Relaxed crystal structures

LiMn2P2 (I4/mmm), relaxed in PBEsol:
{"group": "I4/mmm", "cell": {"a": 3.681, "c": 9.551}, "sites": [["Li", "2a", 0, 0, 0], ["Mn", "4d", 0, 0.5, 0.25], ["P", "4e", 0, 0, 0.3827]]}

CsCrFeP2 (I-4m2), relaxed in PBEsol:
{"group": "I-4m2", "cell": {"a": 3.78, "c": 14.395}, "sites": [["Cs", "2a", 0, 0, 0], ["Cr", "2c", 0, 0.5, 0.25], ["Fe", "2d", 0, 0.5, 0.75], ["P", "4e", 0, 0, 0.3346]]}

LiHf2Mn3P3 (Amm2), relaxed in PBEsol:
{"group": "Amm2", "cell": {"a": 3.486, "b": 10.855, "c": 6.272}, "sites": [["Li", "2b", 0.5, 0, 0.59], ["Hf", "4e", 0.5, 0.2958, 0.707], ["Mn", "2a", 0, 0, 0.2419], ["Mn", "4d", 0, 0.1226, 0.8784], ["P", "4d", 0, 0.3405, 0.0067], ["P", "2b", 0.5, 0, -0.0158]]}
